Relaxed surfaces of In2Ca7O10 (P-1)

Miller indices refer to the conventional cell with roughly a = 5.8 Å, b = 6.7 Å, c = 7.4 Å, alpha = 76.3°, beta = 82.5°, gamma = 107.0°. A slab's termination, or an adsorbate's site, needn't be the most stable one. Unless it was free, the lattice is the bulk crystal's, which may come from another functional.

A (103) slab (35 Ca, 10 In and 50 O atoms), relaxed in r2SCAN:
95
Lattice="6.7049 0 0 0.1471 16.7206 0 0 0 24.7242" pbc="T T F"
Ca 5.126 1.53 7.508
O 6.774 13.302 7.451
O 3.661 3.484 7.63
Ca 1.777 4.779 7.554
O 3.523 6.54 7.644
Ca 5.14 8.272 7.585
Ca 1.872 15.064 7.596
O 6.611 3.464 7.666
O 6.752 6.553 7.686
Ca 1.785 8.254 7.653
O 0.152 9.927 7.673
O 3.426 9.911 7.738
Ca 5.182 11.613 7.682
O 3.567 13.297 7.699
O 6.71 16.377 7.687
In 5.141 4.978 7.785
Ca 1.741 11.684 7.757
O 3.788 16.393 7.767
In 5.286 14.813 7.858
O 5.072 8.281 9.84
Ca 0.143 3.143 9.927
Ca 3.41 3.167 9.901
O 2.041 15.109 9.941
In 3.551 16.656 9.94
O 5.074 1.508 9.951
O 1.749 4.873 10.001
O 5.158 4.931 10.015
O 1.836 8.252 9.989
In 3.516 9.846 10.025
Ca 0.099 9.941 10.048
O 5.009 11.396 9.984
Ca 3.501 13.256 10.009
O 5.086 15.04 10.034
Ca 0.245 16.564 9.952
O 1.826 1.47 10.136
Ca 0.078 6.595 10.096
Ca 3.48 6.563 10.061
O 1.971 11.425 10.063
O 3.391 3.255 12.222
O 0.162 3.229 12.348
O 3.35 10.035 12.279
Ca 5.237 11.53 12.309
In 1.822 11.63 12.322
Ca 1.841 14.886 12.272
Ca 5.282 14.853 12.319
O 3.615 16.574 12.299
Ca 5.074 1.552 12.405
In 1.829 4.776 12.402
Ca 5.119 4.875 12.415
O 3.304 6.344 12.362
O 0.3 6.37 12.445
Ca 1.825 8.203 12.362
O 0.346 10.062 12.363
O 3.489 13.177 12.376
O 0.183 16.552 12.425
Ca 1.81 1.52 12.452
O 0.259 13.15 12.502
Ca 3.572 9.811 14.628
O 1.825 14.935 14.588
O 5.269 1.365 14.691
Ca 0.15 3.149 14.715
O 1.68 4.98 14.661
O 5.346 5.01 14.74
Ca 3.552 6.465 14.676
In 0.135 6.559 14.699
O 1.815 8.153 14.735
Ca 0.17 9.842 14.663
O 1.902 11.532 14.724
O 5.197 11.475 14.71
O 1.61 1.297 14.783
Ca 0.24 13.238 14.823
Ca 3.507 13.262 14.797
O 5.281 14.898 14.774
In 0.247 16.47 14.784
Ca 3.552 16.562 14.772
O 5.283 8.124 14.884
In 5.069 1.592 16.866
In 5.214 11.427 16.94
O 3.645 0.029 17.037
O 6.568 0.012 16.957
O 0.083 3.108 17.025
Ca 1.909 4.721 16.967
Ca 5.174 4.792 17.042
O 0.225 6.495 16.986
O 3.603 9.853 17.038
Ca 1.779 1.341 17.128
O 3.499 6.478 17.051
Ca 5.216 8.133 17.139
Ca 1.866 8.151 17.071
O 0.127 9.865 17.08
O 3.744 12.941 17.058
O 6.695 12.921 17.095
Ca 1.874 11.627 17.17
Ca 5.23 14.876 17.216
O 3.581 3.103 17.273

A (120) slab (35 Ca, 10 In and 50 O atoms), relaxed in r2SCAN:
95
Lattice="7.4638 0 0 -0.0024 15.0516 0 0 0 24.8925" pbc="T T F"
O 2.22 0.787 7.523
Ca 0.118 7.638 7.636
Ca 4.429 9.1 7.636
O 2.407 7.904 7.699
O 6.602 9.661 7.746
Ca 6.224 11.993 7.65
Ca 3.015 13.493 7.691
O 5.392 14.424 7.745
Ca 4.471 1.447 7.841
O 6.819 2.199 7.794
Ca 1.59 2.971 7.777
O 3.794 3.861 7.764
Ca 6.082 4.52 7.761
O 0.89 5.267 7.847
In 3.105 5.95 7.845
O 5.226 6.659 7.766
O 0.749 13.168 7.766
In 0.143 0.109 7.937
O 4.01 11.371 7.861
O 3.009 6.002 9.983
O 0.127 7.45 10.044
Ca 6.863 9.829 9.992
In 3.821 11.274 9.984
Ca 0.894 12.833 10.045
O 3.147 13.324 10.034
O 1.523 3.294 10.084
O 6.108 4.589 10.066
Ca 2.338 8.319 10.068
O 4.54 9.072 10.057
O 6.073 12.013 10.067
Ca 5.245 14.296 10.056
O 7.445 15.046 10.103
O 4.689 1.568 10.184
Ca 6.894 2.254 10.151
Ca 3.79 3.746 10.181
In 0.865 5.332 10.155
Ca 5.267 6.796 10.153
O 1.657 10.573 10.289
O 3.811 11.295 12.19
Ca 0.189 0.039 12.42
In 4.573 1.457 12.404
Ca 1.656 3.031 12.429
O 0.734 5.234 12.355
Ca 0.229 7.531 12.439
O 2.306 8.569 12.435
O 6.884 9.843 12.407
Ca 3.116 13.566 12.446
O 5.326 14.373 12.44
O 6.814 2.237 12.485
O 3.928 3.511 12.458
Ca 6.005 4.549 12.453
O 5.5 6.846 12.538
Ca 4.578 9.05 12.463
In 1.661 10.623 12.488
Ca 6.045 12.041 12.473
O 0.905 12.758 12.452
O 2.423 0.785 12.702
O 4.577 1.508 14.603
Ca 0.967 5.284 14.74
In 5.369 6.748 14.737
Ca 2.444 8.334 14.711
Ca 6.804 9.826 14.742
O 1.545 10.513 14.708
O 0.161 0.067 14.825
O 1.694 3.008 14.835
Ca 3.896 3.762 14.824
O 6.107 4.63 14.849
O 0.126 7.492 14.826
O 4.711 8.786 14.809
O 6.25 12.086 14.79
Ca 0.986 12.836 14.837
Ca 5.338 14.298 14.848
In 2.413 0.806 14.909
Ca 6.835 2.252 14.901
O 3.225 6.078 14.909
O 3.085 13.808 14.858
O 2.224 0.71 17.032
In 3.129 6.131 17.047
O 5.344 6.814 17.046
In 6.091 11.971 16.956
O 7.096 2.419 17.146
O 1.008 5.422 17.127
Ca 0.152 7.56 17.132
O 2.44 8.219 17.128
Ca 4.644 9.11 17.116
O 6.879 9.882 17.098
Ca 1.763 10.633 17.051
O 0.84 12.708 17.147
O 5.483 13.964 17.126
Ca 0.01 0.088 17.242
O 3.827 4.176 17.194
Ca 3.216 13.639 17.201
Ca 1.805 2.98 17.257
Ca 6.116 4.442 17.256
O 4.014 11.294 17.37

A (-221) slab (35 Ca, 10 In and 50 O atoms), relaxed in r2SCAN:
95
Lattice="7.4869 0 0 0.1848 14.8724 0 0 0 25.0567" pbc="T T F"
O 2.989 1.492 7.445
Ca 3.943 11.001 7.711
O 1.663 11.786 7.749
Ca 5.169 0.794 7.793
Ca 0.822 2.258 7.808
Ca 3.715 3.675 7.814
Ca 6.732 5.397 7.756
O 4.333 5.891 7.836
O 0.406 7.429 7.81
O 2.807 8.931 7.818
O 6.3 10.515 7.808
Ca 6.926 12.683 7.751
O 4.662 13.365 7.805
Ca 2.46 14.183 7.755
O 0.013 0.045 7.878
O 6 3.044 7.895
O 1.515 4.575 7.866
In 2.417 6.748 7.923
In 0.768 9.641 7.85
O 0.838 9.664 9.988
In 0.077 0.058 10.111
O 5.493 0.755 10.103
O 0.553 2.259 10.126
In 5.932 3.005 10.093
O 6.784 5.205 10.1
Ca 1.624 11.85 10.144
O 6.916 12.744 10.131
Ca 4.626 13.478 10.11
O 2.271 14.085 10.085
O 3.882 3.832 10.163
Ca 1.569 4.416 10.173
Ca 4.586 6.035 10.163
O 2.32 6.716 10.192
Ca 7.546 7.501 10.209
Ca 3.092 8.949 10.194
Ca 6.134 10.374 10.162
O 3.883 11.163 10.164
O 5.35 8.214 10.43
O 6.005 2.997 12.243
O 0.01 0.037 12.441
Ca 2.461 14.249 12.443
Ca 5.229 0.83 12.502
Ca 0.771 2.269 12.528
O 3.337 8.946 12.543
O 5.876 10.465 12.513
In 3.8 11.176 12.478
O 1.793 12.048 12.485
Ca 6.942 12.598 12.48
O 4.661 13.373 12.453
Ca 3.8 3.708 12.555
O 1.532 4.502 12.616
Ca 6.753 5.162 12.614
O 4.552 6.038 12.604
Ca 2.272 6.813 12.576
O 7.421 7.363 12.572
In 5.413 8.235 12.579
O 3.023 1.541 12.813
O 3.864 11.197 14.626
Ca 1.668 11.91 14.848
Ca 7.46 0.122 14.884
O 5.147 0.707 14.893
O 0.989 2.28 14.931
In 1.465 4.481 14.945
Ca 4.587 5.933 14.947
O 2.298 6.667 14.926
Ca 0.102 7.561 14.913
O 5.33 8.249 14.893
Ca 3.079 9.037 14.895
Ca 6.122 10.462 14.862
O 6.894 12.695 14.864
Ca 4.627 13.376 14.893
In 3.097 1.534 14.964
O 3.536 3.784 14.954
O 6.943 5.326 14.972
O 2.43 14.206 14.956
O 0.888 9.747 15.068
In 6.797 12.663 17.134
Ca 5.313 0.864 17.243
O 3.028 1.495 17.162
Ca 0.72 2.281 17.249
O 1.528 4.493 17.179
O 2.914 8.896 17.249
In 0.959 9.77 17.206
O 6.406 10.481 17.238
O 1.32 11.982 17.247
O 4.881 13.52 17.221
O 0.211 14.836 17.191
Ca 3.859 3.744 17.264
Ca 6.753 5.228 17.302
O 4.552 6.046 17.251
Ca 2.288 6.728 17.306
O 7.55 7.625 17.308
Ca 5.271 8.41 17.345
Ca 2.482 14.014 17.301
O 6.04 3.046 17.612
